Relaxed structures from a DFT study of the reaction GaCl3(g) → GaCl2* + Cl* (dissociative adsorption; GaCl2 goes to the Ge atom and Cl to the Si atom) at the two atoms of one dimer (bare Si and bare Ge) on otherwise H-covered Si(001)-2×1

They can include metastable forms and reference structures, such as a clean host or a free molecule. Learned potentials proposed many of the starting structures, and made any amorphous part.

A slab (Cl3GaGeH46Si111), relaxed in r2SCAN+rVV10 with the first 64 atoms held:
162
Lattice="15.3748 0 0 0 15.3748 0 0 0 27.5" pbc="T T F"
H 1.922 0.789 6
H 5.766 0.789 6
H 9.609 0.789 6
H 13.453 0.789 6
H 1.922 3.055 6
H 5.766 3.055 6
H 9.609 3.055 6
H 13.453 3.055 6
H 1.922 4.633 6
H 5.766 4.633 6
H 9.609 4.633 6
H 13.453 4.633 6
H 1.922 6.899 6
H 5.766 6.899 6
H 9.609 6.899 6
H 13.453 6.899 6
H 1.922 8.476 6
H 5.766 8.476 6
H 9.609 8.476 6
H 13.453 8.476 6
H 1.922 10.742 6
H 5.766 10.742 6
H 9.609 10.742 6
H 13.453 10.742 6
H 1.922 12.32 6
H 5.766 12.32 6
H 9.609 12.32 6
H 13.453 12.32 6
H 1.922 14.586 6
H 5.766 14.586 6
H 9.609 14.586 6
H 13.453 14.586 6
Si 1.922 1.922 6.968
Si 5.766 1.922 6.968
Si 9.609 1.922 6.968
Si 13.453 1.922 6.968
Si 1.922 5.766 6.968
Si 5.766 5.766 6.968
Si 9.609 5.766 6.968
Si 13.453 5.766 6.968
Si 1.922 9.609 6.968
Si 5.766 9.609 6.968
Si 9.609 9.609 6.968
Si 13.453 9.609 6.968
Si 1.922 13.453 6.968
Si 5.766 13.453 6.968
Si 9.609 13.453 6.968
Si 13.453 13.453 6.968
Si 0 1.922 8.327
Si 3.844 1.922 8.327
Si 7.687 1.922 8.327
Si 11.531 1.922 8.327
Si 0 5.766 8.327
Si 3.844 5.766 8.327
Si 7.687 5.766 8.327
Si 11.531 5.766 8.327
Si 0 9.609 8.327
Si 3.844 9.609 8.327
Si 7.687 9.609 8.327
Si 11.531 9.609 8.327
Si 0 13.453 8.327
Si 3.844 13.453 8.327
Si 7.687 13.453 8.327
Si 11.531 13.453 8.327
Si 3.875 0 9.683
Si 7.654 0 9.683
Si 11.567 0 9.683
Si 15.341 0 9.686
Si 3.875 3.843 9.682
Si 7.652 3.844 9.683
Si 11.565 3.844 9.684
Si 15.346 3.842 9.681
Si 3.877 7.687 9.685
Si 7.656 7.687 9.69
Si 11.559 7.687 9.689
Si 15.341 7.687 9.686
Si 3.875 11.531 9.682
Si 7.652 11.531 9.683
Si 11.565 11.53 9.684
Si 15.346 11.533 9.681
Si 1.922 0 10.959
Si 9.612 0 10.952
Si 1.923 3.842 10.959
Si 9.608 3.84 10.955
Si 1.922 7.687 10.96
Si 9.608 7.687 10.975
Si 1.923 11.532 10.959
Si 9.608 11.535 10.955
Si 5.763 0 11.122
Si 13.452 0 11.129
Si 5.762 3.84 11.122
Si 13.459 3.834 11.118
Si 5.765 7.687 11.131
Si 13.449 7.687 11.129
Si 5.762 11.534 11.122
Si 13.459 11.54 11.119
Si 1.922 1.921 12.275
Si 9.611 1.919 12.27
Si 1.923 5.765 12.275
Si 9.598 5.756 12.286
Si 1.923 9.61 12.275
Si 9.598 9.619 12.286
Si 1.922 13.453 12.276
Si 9.611 13.456 12.27
Si 5.762 1.92 12.524
Si 13.453 1.921 12.532
Si 5.756 5.758 12.526
Si 13.473 5.753 12.517
Si 5.756 9.616 12.526
Si 13.473 9.621 12.517
Si 5.762 13.455 12.524
Si 13.453 13.454 12.533
Si 11.445 5.681 13.748
Si 11.446 9.694 13.748
Si 0.111 1.921 13.77
Si 3.734 1.921 13.769
Si 7.796 1.917 13.755
Si 11.418 1.916 13.77
Si 7.775 5.737 13.78
Si 0.116 5.762 13.773
Si 3.731 5.764 13.771
Si 0.116 9.612 13.774
Si 3.731 9.611 13.771
Si 7.775 9.637 13.78
Si 0.111 13.453 13.77
Si 3.734 13.453 13.769
Si 7.796 13.458 13.755
Si 11.417 13.458 13.77
Ge 10.751 7.687 14.829
Si 0.719 0 14.991
Si 3.127 0 14.99
Si 8.399 0 14.982
Si 10.806 0 14.989
Si 0.72 3.84 14.994
Si 3.129 3.841 14.993
Si 8.386 3.819 15.006
Si 10.795 3.814 15.017
Si 0.717 7.687 14.993
Si 3.127 7.687 14.992
Si 8.321 7.687 14.973
Si 0.72 11.534 14.994
Si 3.129 11.533 14.993
Si 8.386 11.555 15.006
Si 10.795 11.561 15.018
H 0.182 0 16.383
H 3.664 0 16.382
H 7.856 0 16.371
H 11.343 0 16.382
H 0.18 3.842 16.385
H 3.669 3.843 16.384
H 7.831 3.785 16.385
H 11.351 3.832 16.4
H 0.179 7.687 16.384
H 3.667 7.687 16.383
H 0.18 11.531 16.385
H 3.668 11.532 16.384
H 11.351 11.544 16.401
H 7.83 11.589 16.385
Cl 11.146 7.686 17.078
Ga 8.535 7.687 17.354
Cl 8.303 5.884 18.503
Cl 8.304 9.489 18.504
